Relaxed structures from a DFT study of these cases:
- bis(tert-butylimido)bis(dimethylamido)molybdenum adsorbed on a full inhibitor layer of butylphosphonic acid (bound by BuPO3H2 + OH* → PC4H10O3* + H2O; 3.4 per nm²) on amorphous SiO2 with 4.1 OH per nm²
- the reaction [C4H9O3P]H* + Mo(NtBu)2(NMe2)2 → [C4H9O3P]Mo(NtBu)2(NMe2)* + HNMe2 (Mo(NtBu)2(NMe2)2 = bis(tert-butylimido)bis(dimethylamido)molybdenum) at a full inhibitor layer of butylphosphonic acid (bound by BuPO3H2 + OH* → PC4H10O3* + H2O; 3.4 per nm²) on amorphous SiO2 with 4.1 OH per nm²
- the reaction O-H* + Mo(NtBu)2(NMe2)2 → O-Mo(NtBu)2(NMe2)* + HNMe2 (Mo(NtBu)2(NMe2)2 = bis(tert-butylimido)bis(dimethylamido)molybdenum) at a full inhibitor layer of butylphosphonic acid (bound by BuPO3H2 + OH* → PC4H10O3* + H2O; 3.4 per nm²) on amorphous SiO2 with 4.1 OH per nm²
- bis(tert-butylimido)bis(dimethylamido)molybdenum adsorbed on a full inhibitor layer of butylphosphonic acid (bound by BuPO3H2 + OH* → PC4H10O3* + H2O; 3.4 per nm²), less one molecule per cell, on amorphous SiO2 with 4.1 OH per nm²
- the reaction [C4H9O3P]H* + Mo(NtBu)2(NMe2)2 → [C4H9O3P]Mo(NtBu)2(NMe2)* + HNMe2 (Mo(NtBu)2(NMe2)2 = bis(tert-butylimido)bis(dimethylamido)molybdenum) at a full inhibitor layer of butylphosphonic acid (bound by BuPO3H2 + OH* → PC4H10O3* + H2O; 3.4 per nm²), less one molecule per cell, on amorphous SiO2 with 4.1 OH per nm²
- the reaction O-H* + Mo(NtBu)2(NMe2)2 → O-Mo(NtBu)2(NMe2)* + HNMe2 (Mo(NtBu)2(NMe2)2 = bis(tert-butylimido)bis(dimethylamido)molybdenum) at a full inhibitor layer of butylphosphonic acid (bound by BuPO3H2 + OH* → PC4H10O3* + H2O; 3.4 per nm²), less one molecule per cell, on amorphous SiO2 with 4.1 OH per nm²

They can include metastable forms and reference structures, such as a clean host or a free molecule. Learned potentials proposed many of the starting structures, and made any amorphous part.

A slab (C32H87MoN4O70P5Si29), relaxed in r2SCAN+rVV10 with the first 34 atoms held:
228
Lattice="12.0481 0 0 -0.1842 12.0409 0 0 0 32.5" pbc="T T F"
H 6.495 8.504 6
H 1.397 2.37 6.221
H 5.891 4.253 6.189
H 11.44 11.547 6.236
O 0.269 11.591 6.618
O 0.771 2.226 6.933
O 8.161 3.645 7.092
H 10.633 4.226 7.212
Si 6.606 3.958 7.436
Si 6.571 8.685 7.449
Si 0.771 0.764 7.654
O 7.192 10.182 7.744
H 2.94 4.14 7.884
Si 9.444 3.98 8.027
O 5.941 2.668 8.148
O 7.549 7.546 8.092
O 5.076 8.57 8.086
O 2.237 0.405 8.21
O 6.488 5.182 8.481
O 9.145 0.083 8.704
O 11.695 0.874 8.784
O 9.067 5.368 8.81
O 3.884 10.753 8.875
O 9.703 2.679 8.951
Si 7.654 6.183 8.968
Si 7.948 10.878 9.001
Si 3.326 0.06 9.347
Si 10.2 1.178 9.301
Si 4.285 9.267 9.312
O 8.806 9.659 9.647
O 2.968 8.441 9.835
O 6.863 11.426 10.101
O 5.329 9.28 10.562
O 2.308 11.819 10.685
Si 2.995 4.303 9.329
O 2.995 5.897 9.47
O 4.47 1.165 9.661
Si 5.35 2.523 9.661
O 4.364 3.749 9.985
O 1.783 3.607 10.149
O 7.307 6.468 10.514
Si 2.849 7.028 10.582
O 6.506 2.657 10.804
O 10.309 1.09 10.901
Si 9.197 9.482 11.215
O 1.408 6.814 11.299
O 11.708 3.264 11.528
O 10.678 10.027 11.467
O 4.136 7.036 11.58
Si 1.273 3.318 11.663
O 9.016 7.971 11.743
Si 7.1 11.479 11.717
O 9.016 3.171 11.778
Si 10.431 2.357 11.917
Si 4.989 8.389 11.918
Si 7.578 2.452 12.001
Si 7.688 7.062 11.958
Si 1.998 0.31 12.123
O 7.889 0.877 12.064
O 8.185 10.369 12.1
O 1.972 1.942 12.205
O 0.303 11.865 12.298
O 6.424 7.936 12.528
O 1.646 4.582 12.642
Si 1.13 6.123 12.743
Si 11.434 10.635 12.755
O 5.884 11.261 12.772
O 3.998 9.247 12.872
O 8.066 5.874 12.974
O 0.319 9.4 13.232
O 11.637 6.169 13.287
O 2.717 11.609 13.254
O 10.731 1.797 13.379
O 7.028 2.822 13.5
H 5.578 4.382 13.547
O 5.299 5.28 13.79
O 1.872 7.157 13.772
Si 3.345 10.276 13.942
O 10.42 11.241 13.874
Si 1.102 8.501 14.319
Si 5.902 11.343 14.415
Si 10.273 0.694 14.46
Si 8.497 5.571 14.499
O 9.206 4.146 14.648
O 8.719 1.007 14.738
H 4.32 7.45 14.709
Si 7.38 1.9 14.838
Si 11.237 6.536 14.833
O 6.174 0.82 14.905
O 2.268 9.475 14.869
O 4.511 10.737 14.946
O 9.619 6.712 14.953
O 7.105 10.427 15.004
P 5.582 5.573 15.326
O -0.073 7.926 15.293
O 7.165 5.762 15.434
H 9.567 3.965 15.578
C 4.844 7.181 15.629
O 11.189 1.026 15.746
H 8.793 8.118 15.713
O 11.81 5.368 15.793
H 5.648 7.904 15.779
H 0.929 11.243 15.968
O 7.352 2.775 16.188
O 5.063 4.52 16.214
O 8.034 8.47 16.213
P 7.868 10.03 16.342
O 9.148 10.765 16.464
H 3.098 6.401 16.63
H 11.617 10.373 16.684
C 3.856 7.172 16.805
H 3.336 8.136 16.808
C 0.349 11.114 16.887
O 10.159 3.942 17.042
H 3.089 11.26 17.032
H 4.996 3.139 17.103
P 11.736 0.619 17.171
P 11.367 4.795 17.228
H 5.822 9.699 17.502
O 5.32 2.355 17.617
H 9.641 11.85 17.641
O 0.581 1.661 17.727
P 6.892 2.405 17.692
C 6.775 10.187 17.73
H 0.566 3.059 17.758
O 0.571 4.111 17.797
H 10.2 6.757 17.832
H 6.597 11.26 17.868
H 7.124 4.739 17.974
H 1.458 9.614 17.952
C 1.277 10.694 18.03
C 2.61 11.434 18.002
O 10.497 0.389 18.087
H 2.616 0.467 18.074
H 11.94 6.937 18.076
O 7.456 1.139 18.184
H 5.087 6.03 18.153
C 11.093 6.257 18.227
C 4.489 6.945 18.174
H 5.178 7.768 18.399
C 7.361 3.874 18.601
H 8.449 3.838 18.702
H 7.587 8.516 18.841
C 7.438 9.592 18.984
H 0.783 10.852 18.996
H 4.501 11.501 19.047
H 2.79 5.966 19.091
H 3.722 9.913 19.072
H 8.436 10.031 19.106
C 3.538 10.992 19.117
C 3.436 6.831 19.27
H 2.803 7.722 19.307
H 2.921 2.728 19.416
C 10.915 5.949 19.714
H 5.576 3.933 19.814
H 10.17 5.156 19.841
H 10.985 2.145 19.901
C 6.661 3.973 19.954
H 11.855 5.553 20.111
H 6.738 6.115 20.088
H 9.514 7.521 20.134
H 5.633 9.411 20.14
H 3.112 11.222 20.097
H 4.716 1.491 20.336
H 1.435 2.993 20.348
H 3.894 6.712 20.254
H 11.191 7.999 20.293
C 6.637 9.828 20.259
C 2.517 2.898 20.423
H 6.507 10.906 20.406
H 10.817 11.593 20.426
H 9.311 2.156 20.459
C 10.49 7.183 20.5
H 6.922 3.104 20.569
C 7.024 5.251 20.7
C 10.352 2.25 20.781
H 2.927 3.856 20.784
H 8.111 5.304 20.817
H 1.68 9.528 20.77
H 9.142 11.765 20.969
H 10.51 3.241 21.214
N 2.872 1.806 21.306
H 7.416 8.122 21.345
C 10.187 11.819 21.286
C 4.303 1.575 21.351
C 7.308 9.202 21.473
H 8.306 9.617 21.63
C 1.23 9.244 21.722
H 0.198 9.598 21.735
C 10.689 1.176 21.824
H 1.231 8.153 21.796
H 4.526 0.654 21.893
H 4.825 2.403 21.853
H 3.937 9.676 21.903
H 5.265 5.284 21.967
C 10.421 6.93 21.999
N 0.041 1.281 22.135
C 6.353 5.332 22.064
H 10.366 11.073 22.064
H 9.696 6.147 22.235
H 11.39 6.609 22.386
H 6.725 9.373 22.38
H 10.126 7.83 22.542
Mo 1.693 0.94 22.618
H 6.602 6.258 22.585
H 6.663 4.498 22.698
C 3.468 9.375 22.842
N 2.005 11.294 22.782
H 8.811 1.363 22.892
H 3.517 8.286 22.923
C 2.012 9.86 22.885
C 9.881 1.429 23.104
H 10.096 2.423 23.501
H 4.037 9.811 23.666
H 10.135 0.69 23.866
H 0.522 3.263 24.053
C 1.361 9.456 24.213
H 0.326 9.802 24.241
H 1.373 8.37 24.334
N 1.925 1.744 24.398
C 1.211 2.93 24.828
H 1.907 3.752 25.048
H 3.311 0.337 25.096
H 1.895 9.907 25.051
C 2.803 1.239 25.432
H 3.564 1.984 25.704
H 0.637 2.732 25.745
H 2.237 1.004 26.346

A slab (C32H87MoN4O70P5Si29), relaxed in r2SCAN+rVV10 with the first 34 atoms held:
228
Lattice="12.0481 0 0 -0.1842 12.0409 0 0 0 32.5" pbc="T T F"
H 6.495 8.504 6
H 1.397 2.37 6.221
H 5.891 4.253 6.189
H 11.44 11.547 6.236
O 0.269 11.591 6.618
O 0.771 2.226 6.933
O 8.161 3.645 7.092
H 10.633 4.226 7.212
Si 6.606 3.958 7.436
Si 6.571 8.685 7.449
Si 0.771 0.764 7.654
O 7.192 10.182 7.744
H 2.94 4.14 7.884
Si 9.444 3.98 8.027
O 5.941 2.668 8.148
O 7.549 7.546 8.092
O 5.076 8.57 8.086
O 2.237 0.405 8.21
O 6.488 5.182 8.481
O 9.145 0.083 8.704
O 11.695 0.874 8.784
O 9.067 5.368 8.81
O 3.884 10.753 8.875
O 9.703 2.679 8.951
Si 7.654 6.183 8.968
Si 7.948 10.878 9.001
Si 3.326 0.06 9.347
Si 10.2 1.178 9.301
Si 4.285 9.267 9.312
O 8.806 9.659 9.647
O 2.968 8.441 9.835
O 6.863 11.426 10.101
O 5.329 9.28 10.562
O 2.308 11.819 10.685
Si 2.991 4.302 9.331
O 3.008 5.897 9.469
O 4.474 1.162 9.663
Si 5.349 2.524 9.659
O 4.356 3.742 9.987
O 1.773 3.618 10.154
O 7.307 6.469 10.515
Si 2.854 7.027 10.581
O 6.515 2.673 10.792
O 10.314 1.083 10.9
Si 9.195 9.482 11.216
O 1.414 6.811 11.294
O 10.682 10.015 11.451
O 11.714 3.246 11.563
O 4.135 7.041 11.588
Si 1.278 3.319 11.672
O 9.009 7.973 11.749
Si 7.098 11.483 11.716
O 9.035 3.163 11.789
Si 10.442 2.329 11.943
Si 4.984 8.396 11.923
O 7.891 0.884 12.039
Si 7.588 2.457 11.983
Si 7.679 7.067 11.96
Si 2.001 0.314 12.12
O 8.185 10.374 12.101
O 1.986 1.945 12.206
O 0.306 11.864 12.28
O 6.417 7.94 12.531
O 1.653 4.584 12.648
Si 1.141 6.126 12.741
Si 11.459 10.615 12.73
O 5.882 11.292 12.779
O 4.006 9.256 12.887
O 8.034 5.882 12.986
O 0.361 9.385 13.181
O 11.643 6.188 13.268
O 2.718 11.618 13.252
O 10.733 1.744 13.399
O 7.031 2.815 13.487
H 5.609 4.263 13.737
O 1.889 7.155 13.772
Si 3.342 10.291 13.949
O 10.457 11.193 13.867
O 5.259 5.128 14.013
Si 1.117 8.504 14.303
Si 5.895 11.358 14.423
Si 10.267 0.623 14.472
Si 8.521 5.576 14.493
O 9.267 4.164 14.583
O 8.701 0.94 14.673
Si 7.406 1.878 14.8
Si 11.248 6.552 14.814
H 4.534 7.439 14.81
O 6.173 0.836 14.937
O 9.632 6.725 14.944
O 2.26 9.493 14.873
O 7.083 10.42 14.993
O 4.498 10.767 14.956
O -0.069 7.946 15.273
H 9.638 3.956 15.498
P 5.645 5.489 15.509
O 7.226 5.735 15.483
H 8.791 8.12 15.733
O 11.112 0.982 15.794
O 11.841 5.38 15.758
C 4.882 7.09 15.786
O 7.491 2.796 16.127
H 5.668 7.775 16.114
O 8.039 8.494 16.228
H 0.665 10.994 16.216
P 7.932 10.068 16.298
O 9.219 10.778 16.321
O 5.252 4.468 16.497
H 3.04 6.229 16.539
H 3.159 7.979 16.689
C 3.724 7.046 16.793
O 10.234 3.893 16.984
H 11.329 10.413 17.138
H 2.887 10.922 17.132
P 11.706 0.699 17.224
P 11.429 4.765 17.184
C 0.14 11.085 17.174
H 5.239 2.92 17.33
O 0.742 1.681 17.521
H 0.671 3.006 17.635
H 5.94 9.755 17.559
P 7.257 2.448 17.667
O 0.64 4.09 17.732
C 6.883 10.288 17.724
O 5.71 2.171 17.769
H 10.22 6.695 17.832
H 6.667 11.356 17.813
H 7.467 4.796 17.879
H 2.656 0.348 18
H -0.087 6.912 18.027
H 9.594 0.94 18.06
O 8.028 1.256 18.097
C 2.514 11.301 18.091
C 11.135 6.214 18.203
C 4.165 6.905 18.246
O 10.561 0.749 18.265
C 1.106 10.76 18.319
H 4.787 6.013 18.353
H 1.152 9.669 18.424
H 4.792 7.765 18.517
C 7.621 3.956 18.56
H 8.686 3.918 18.793
H 7.847 8.72 18.851
H 2.377 5.92 18.967
C 7.602 9.78 18.982
H 4.466 11.326 19.022
H 2.32 7.685 19.088
H 8.553 10.314 19.089
C 2.971 6.811 19.189
C 3.473 10.914 19.203
H 2.929 2.644 19.266
H 3.569 9.825 19.281
H 0.714 11.14 19.271
H 5.707 4.072 19.557
C 11.01 5.91 19.694
C 6.769 4.115 19.818
H 10.242 5.147 19.856
H 6.859 6.26 19.859
H 11.95 5.477 20.052
H 9.721 7.572 20.14
H 5.803 9.473 20.124
H 4.788 1.505 20.242
H 10.816 2.397 20.154
H 1.506 3.027 20.248
H 3.285 6.758 20.234
H 3.128 11.292 20.168
C 2.588 2.911 20.276
H 11.428 7.926 20.31
C 6.782 9.946 20.256
H 6.587 11.011 20.425
H 6.947 3.274 20.498
H 3.038 3.885 20.528
C 7.054 5.424 20.543
C 10.669 7.158 20.501
H 10.599 11.873 20.578
H 8.118 5.477 20.796
H 1.666 9.575 20.936
H 9.271 2.534 21.008
C 10.358 2.527 21.135
N 2.968 1.892 21.232
C 4.398 1.658 21.258
H 7.632 8.262 21.32
H 9.227 0.043 21.392
C 10.311 0.04 21.538
C 7.484 9.336 21.461
H 10.671 3.487 21.551
H 5.146 5.513 21.563
H 8.467 9.785 21.613
H 4.932 2.517 21.692
C 6.211 5.57 21.802
H 4.632 0.776 21.856
C 1.221 9.38 21.911
H 0.211 9.792 21.92
C 10.577 6.882 21.994
H 3.95 9.686 22.001
C 10.775 1.393 22.082
H 1.162 8.298 22.056
N 0.158 1.421 22.205
H 9.791 6.154 22.214
H 10.386 11.289 22.244
H 6.392 6.521 22.306
H 11.516 6.473 22.376
H 6.903 9.476 22.375
H 6.434 4.767 22.509
Mo 1.831 1.084 22.616
H 10.356 7.791 22.556
N 2.122 11.441 22.845
C 3.493 9.457 22.966
C 2.064 10.015 23.02
H 3.492 8.373 23.104
H 9.072 1.614 23.41
C 10.163 1.63 23.469
H 4.104 9.907 23.752
H 10.478 2.598 23.863
H 0.961 3.603 23.875
H 10.489 0.853 24.163
N 2.15 1.942 24.359
C 1.432 9.713 24.385
H 0.418 10.114 24.424
H 1.392 8.636 24.562
C 1.511 3.192 24.721
H 2.256 3.934 25.04
H 3.429 0.483 25.144
H 2.014 10.176 25.184
C 2.925 1.396 25.453
H 0.806 3.053 25.555
H 3.684 2.114 25.793
H 2.284 1.166 26.318

A slab (C32H87MoN4O70P5Si29), relaxed in r2SCAN+rVV10 with the first 34 atoms held:
228
Lattice="12.0481 0 0 -0.1842 12.0409 0 0 0 32.5" pbc="T T F"
H 6.495 8.504 6
H 1.397 2.37 6.221
H 5.891 4.253 6.189
H 11.44 11.547 6.236
O 0.269 11.591 6.618
O 0.771 2.226 6.933
O 8.161 3.645 7.092
H 10.633 4.226 7.212
Si 6.606 3.958 7.436
Si 6.571 8.685 7.449
Si 0.771 0.764 7.654
O 7.192 10.182 7.744
H 2.94 4.14 7.884
Si 9.444 3.98 8.027
O 5.941 2.668 8.148
O 7.549 7.546 8.092
O 5.076 8.57 8.086
O 2.237 0.405 8.21
O 6.488 5.182 8.481
O 9.145 0.083 8.704
O 11.695 0.874 8.784
O 9.067 5.368 8.81
O 3.884 10.753 8.875
O 9.703 2.679 8.951
Si 7.654 6.183 8.968
Si 7.948 10.878 9.001
Si 3.326 0.06 9.347
Si 10.2 1.178 9.301
Si 4.285 9.267 9.312
O 8.806 9.659 9.647
O 2.968 8.441 9.835
O 6.863 11.426 10.101
O 5.329 9.28 10.562
O 2.308 11.819 10.685
Si 2.992 4.303 9.33
O 3.01 5.898 9.469
O 4.475 1.162 9.663
Si 5.349 2.524 9.659
O 4.356 3.741 9.987
O 1.773 3.62 10.153
O 7.307 6.468 10.515
Si 2.855 7.027 10.581
O 6.515 2.673 10.792
O 10.314 1.083 10.9
Si 9.195 9.482 11.215
O 1.414 6.811 11.293
O 10.683 10.014 11.449
O 11.714 3.247 11.563
O 4.134 7.041 11.59
Si 1.278 3.32 11.672
O 9.009 7.973 11.75
Si 7.099 11.483 11.716
O 9.035 3.162 11.79
Si 10.442 2.329 11.943
Si 4.984 8.397 11.924
O 7.89 0.883 12.04
Si 7.588 2.457 11.983
Si 7.679 7.067 11.96
Si 2.001 0.315 12.12
O 8.186 10.375 12.1
O 1.985 1.946 12.205
O 0.307 11.863 12.281
O 6.417 7.941 12.532
O 1.654 4.584 12.648
Si 1.142 6.126 12.74
Si 11.459 10.614 12.728
O 5.884 11.289 12.781
O 4.006 9.258 12.887
O 8.031 5.883 12.989
O 0.36 9.383 13.179
O 11.644 6.191 13.267
O 2.72 11.62 13.252
O 10.735 1.743 13.398
O 7.033 2.815 13.488
H 5.629 4.244 13.764
O 1.89 7.156 13.77
Si 3.342 10.293 13.948
O 10.455 11.191 13.865
O 5.262 5.103 14.037
Si 1.117 8.504 14.302
Si 5.896 11.357 14.425
Si 10.269 0.621 14.471
Si 8.521 5.58 14.496
O 9.266 4.167 14.584
O 8.704 0.941 14.675
Si 7.408 1.877 14.801
Si 11.25 6.553 14.814
H 4.53 7.423 14.798
O 6.176 0.836 14.936
O 9.633 6.728 14.944
O 2.258 9.495 14.87
O 7.082 10.42 14.999
O 4.498 10.768 14.957
O -0.067 7.946 15.273
H 9.637 3.957 15.498
P 5.651 5.489 15.526
O 7.231 5.741 15.49
H 8.794 8.126 15.735
O 11.119 0.975 15.791
O 11.84 5.38 15.756
C 4.878 7.089 15.779
O 7.49 2.799 16.126
H 5.658 7.784 16.101
O 8.043 8.496 16.233
H 0.649 10.962 16.24
P 7.931 10.071 16.304
O 9.217 10.784 16.328
O 5.266 4.484 16.535
H 3.042 6.22 16.539
H 3.14 7.973 16.66
C 3.715 7.049 16.782
O 10.234 3.894 16.984
P 11.711 0.7 17.223
P 11.431 4.763 17.182
H 11.308 10.415 17.173
H 2.873 10.813 17.157
C 0.126 11.077 17.196
H 5.244 2.926 17.343
O 0.758 1.674 17.508
H 0.68 3.004 17.624
H 5.943 9.744 17.565
P 7.261 2.443 17.666
O 0.644 4.086 17.725
C 6.881 10.284 17.73
O 5.714 2.17 17.772
H 10.236 6.701 17.834
H 6.657 11.351 17.818
H 2.675 0.298 17.934
H 7.518 4.788 17.886
H -0.07 6.904 18.028
H 9.6 0.944 18.054
O 8.029 1.246 18.084
C 2.509 11.258 18.09
C 11.146 6.212 18.204
C 4.149 6.938 18.24
O 10.57 0.78 18.265
C 1.089 10.765 18.348
H 4.778 6.053 18.368
H 4.767 7.808 18.498
H 1.104 9.678 18.494
C 7.635 3.945 18.569
H 8.692 3.882 18.831
H 7.872 8.729 18.851
H 2.365 5.952 18.97
H 2.291 7.719 19.048
C 7.604 9.783 18.989
H 4.458 11.308 19.03
H 8.542 10.336 19.104
H 2.89 2.623 19.223
C 2.949 6.854 19.175
C 3.458 10.916 19.225
H 0.717 11.191 19.288
H 3.542 9.833 19.361
H 5.698 4.104 19.512
C 11.021 5.909 19.695
C 6.753 4.12 19.804
H 10.233 5.167 19.859
H 6.915 6.261 19.851
H 11.95 5.45 20.049
H 9.782 7.608 20.145
H 5.806 9.425 20.118
H 4.756 1.508 20.205
H 10.788 2.416 20.177
C 2.547 2.902 20.229
H 1.464 3.004 20.201
H 3.254 6.83 20.224
H 3.112 11.347 20.168
H 11.499 7.91 20.317
C 6.773 9.92 20.259
H 6.551 10.979 20.435
H 6.89 3.273 20.485
H 2.984 3.885 20.466
C 7.046 5.42 20.543
C 10.717 7.164 20.505
H 10.625 11.89 20.578
H 8.097 5.436 20.852
H 9.239 2.514 21.031
H 1.667 9.612 20.98
C 4.373 1.68 21.22
N 2.94 1.902 21.2
C 10.326 2.529 21.158
H 7.663 8.252 21.315
H 9.245 0.024 21.386
C 10.328 0.04 21.537
H 5.09 5.59 21.457
C 7.482 9.319 21.465
H 4.902 2.552 21.631
H 10.619 3.492 21.581
H 8.45 9.796 21.632
H 4.618 0.812 21.836
C 6.142 5.598 21.756
C 10.616 6.887 21.997
C 1.25 9.407 21.966
H 0.231 9.797 21.998
H 3.973 9.768 21.993
C 10.765 1.396 22.096
H 1.218 8.324 22.113
N 0.148 1.451 22.218
H 9.81 6.181 22.214
H 10.414 11.287 22.238
H 6.336 6.539 22.273
H 11.544 6.452 22.379
H 6.889 9.433 22.375
H 6.285 4.786 22.472
Mo 1.826 1.125 22.617
H 10.42 7.8 22.561
N 2.133 11.49 22.87
C 3.544 9.534 22.969
H 3.566 8.45 23.11
C 2.105 10.064 23.054
H 9.059 1.573 23.425
C 10.15 1.607 23.485
H 4.164 9.998 23.738
H 10.447 2.575 23.891
H 0.884 3.625 23.888
H 10.488 0.827 24.17
N 2.177 2.032 24.328
C 1.511 9.755 24.434
H 0.487 10.13 24.492
H 1.503 8.678 24.617
C 1.54 3.283 24.687
H 2.287 4.066 24.877
H 3.497 0.601 25.097
H 2.097 10.238 25.218
C 3.038 1.545 25.385
H 3.838 2.266 25.607
H 0.941 3.171 25.604
H 2.471 1.392 26.315

A slab (C32H87MoN4O70P5Si29), relaxed in r2SCAN+rVV10 with the first 34 atoms held:
228
Lattice="12.0481 0 0 -0.1842 12.0409 0 0 0 32.5" pbc="T T F"
H 6.495 8.504 6
H 1.397 2.37 6.221
H 5.891 4.253 6.189
H 11.44 11.547 6.236
O 0.269 11.591 6.618
O 0.771 2.226 6.933
O 8.161 3.645 7.092
H 10.633 4.226 7.212
Si 6.606 3.958 7.436
Si 6.571 8.685 7.449
Si 0.771 0.764 7.654
O 7.192 10.182 7.744
H 2.94 4.14 7.884
Si 9.444 3.98 8.027
O 5.941 2.668 8.148
O 7.549 7.546 8.092
O 5.076 8.57 8.086
O 2.237 0.405 8.21
O 6.488 5.182 8.481
O 9.145 0.083 8.704
O 11.695 0.874 8.784
O 9.067 5.368 8.81
O 3.884 10.753 8.875
O 9.703 2.679 8.951
Si 7.654 6.183 8.968
Si 7.948 10.878 9.001
Si 3.326 0.06 9.347
Si 10.2 1.178 9.301
Si 4.285 9.267 9.312
O 8.806 9.659 9.647
O 2.968 8.441 9.835
O 6.863 11.426 10.101
O 5.329 9.28 10.562
O 2.308 11.819 10.685
Si 3 4.299 9.33
O 2.997 5.894 9.461
O 4.471 1.163 9.659
Si 5.355 2.518 9.665
O 4.369 3.745 9.988
O 1.782 3.611 10.151
O 7.29 6.477 10.504
Si 2.837 7.024 10.572
O 6.508 2.629 10.818
O 10.307 1.095 10.91
Si 9.181 9.482 11.22
O 1.383 6.807 11.265
O 11.701 3.249 11.532
O 10.64 10.073 11.483
O 4.121 7.026 11.575
Si 1.266 3.316 11.662
O 9.013 7.963 11.736
Si 7.084 11.465 11.714
O 9.006 3.147 11.826
Si 7.678 7.063 11.945
Si 4.974 8.381 11.907
Si 10.432 2.343 11.954
Si 7.57 2.416 12.027
Si 2.002 0.315 12.123
O 7.903 0.846 12.09
O 8.14 10.333 12.101
O 1.979 1.949 12.206
O 0.306 11.875 12.288
O 6.407 7.922 12.526
O 1.612 4.591 12.638
Si 1.079 6.126 12.709
O 5.841 11.27 12.738
O 3.953 9.244 12.823
Si 11.404 10.679 12.769
O 8.06 5.847 12.93
O 11.577 6.174 13.242
O 0.246 9.411 13.243
O 2.721 11.616 13.255
O 10.747 1.848 13.447
H 5.635 4.295 13.44
O 6.987 2.763 13.523
O 5.309 5.199 13.598
O 1.815 7.163 13.736
Si 3.324 10.26 13.918
O 10.435 11.334 13.886
Si 1.045 8.501 14.302
H 4.055 7.302 14.429
Si 5.912 11.277 14.381
Si 10.299 0.75 14.55
Si 8.431 5.544 14.466
O 9.098 4.104 14.674
O 8.733 1.039 14.822
Si 11.166 6.528 14.787
O 2.223 9.471 14.832
O 6.187 0.735 14.937
Si 7.349 1.862 14.88
O 9.547 6.673 14.949
O 7.149 10.357 14.868
O 4.524 10.656 14.911
P 5.481 5.61 15.118
H 5.511 7.992 15.172
O 7.057 5.74 15.344
C 4.741 7.227 15.275
O -0.11 7.884 15.278
H 9.41 3.983 15.62
O 11.721 5.305 15.712
O 11.172 1.027 15.901
H 8.42 7.82 15.921
O 4.851 4.653 16.044
H 2.166 11.583 16.026
O 9.396 10.125 16.056
O 7.227 2.747 16.225
O 7.642 8.317 16.226
P 7.956 9.876 16.168
H 11.76 10.604 16.329
H 3.388 8.319 16.514
H 3.21 6.573 16.642
C 3.946 7.382 16.579
H 4.767 3.336 16.818
H 4.548 0.148 17.132
O 9.932 4.203 17.143
C 2.212 11.82 17.091
H 2.126 0.835 17.172
P 11.292 4.806 17.165
H 5.976 10.334 17.303
P 11.118 0.487 17.427
O 5.005 2.553 17.394
C 11.835 10.962 17.358
H 3.878 10.527 17.51
C 7.029 10.53 17.532
O 0.393 3.864 17.583
H 11.04 7.131 17.563
C 3.613 11.581 17.629
H 7.161 11.616 17.557
P 6.546 2.596 17.678
H 6.771 4.967 17.718
H 0.155 2.884 17.809
H 5.498 8.231 17.793
H 1.578 9.922 17.842
O 9.713 0.327 17.881
H 5.373 6.492 17.926
C 4.782 7.408 17.85
H 11.223 10.267 17.939
C 1.221 10.961 17.859
C 11.4 6.293 18.171
O 11.915 1.505 18.293
H 2.676 3.004 18.36
C 6.955 4.167 18.436
H 0.414 6.49 18.356
O 6.978 1.433 18.465
H 8.034 4.147 18.597
H 3.668 11.812 18.698
H 7.425 8.848 18.846
C 7.379 9.943 18.9
H 1.231 11.274 18.904
H 3.285 8.456 19.017
H 2.562 1.414 19.124
C 3.909 7.56 19.088
H 9.541 6.14 19.231
H 3.244 6.7 19.204
H 8.373 10.294 19.192
C 2.648 2.477 19.32
H 9.77 0.971 19.39
H 5.142 4.643 19.505
C 10.602 6.263 19.472
H 1.746 4.949 19.591
H 10.689 8.403 19.578
H 5.345 10.074 19.568
C 6.185 4.398 19.737
H 3.607 2.662 19.824
H 9.534 3.308 19.875
C 6.337 10.357 19.936
H 6.824 6.435 20.004
H 4.508 7.646 19.998
H 6.325 11.45 20.005
N 1.552 2.936 20.144
H 10.886 5.399 20.085
H 8.102 2.325 20.233
H 6.154 3.474 20.325
C 10.812 7.553 20.26
N 9.935 1.307 20.368
H 2.368 10.224 20.447
C 9.133 2.53 20.527
C 1.725 4.324 20.495
Mo 0.066 1.762 20.648
C 6.798 5.505 20.586
H 11.851 7.588 20.607
H 7.844 5.253 20.798
N 0.859 0.247 21.032
H 2.684 4.477 21.016
H 0.775 9.646 20.954
H 9.758 11.349 21.002
H 8.363 0.123 21.123
H 0.916 4.674 21.133
H 8.822 7.738 21.089
H 6.5 8.628 21.232
C 9.442 0.244 21.254
C 6.559 9.718 21.299
C 1.702 10.106 21.302
H 3.507 0.264 21.36
C 9.857 7.712 21.434
H 9.184 2.872 21.561
H 5.014 6.017 21.707
H 7.544 9.963 21.705
C 6.05 5.723 21.893
H 10.048 8.64 21.977
H 2.179 9.436 22.021
H 5.808 10.046 22.021
C 1.416 11.461 21.959
N 11.717 2.593 22.13
H 9.951 6.886 22.142
C 2.925 0.127 22.274
H 9.657 0.489 22.295
H 6.029 4.804 22.485
H 6.515 6.502 22.501
H 2.737 1.11 22.709
H 11.696 5.238 22.735
H 10.052 4.584 22.76
H 11.704 10.757 23.009
H 3.328 11.572 22.976
C 0.601 11.253 23.237
C 11.006 4.601 23.29
C 11.567 3.18 23.434
H 1.604 3.775 23.483
H 0.568 0.174 23.701
H 9.6 2.344 23.838
H 1.156 10.638 23.949
C 0.895 3.235 24.112
H 1.281 2.229 24.28
C 10.597 2.345 24.281
H 10.846 5.048 24.274
H 10.94 1.314 24.365
H 0.82 3.745 25.075
H 10.524 2.77 25.284
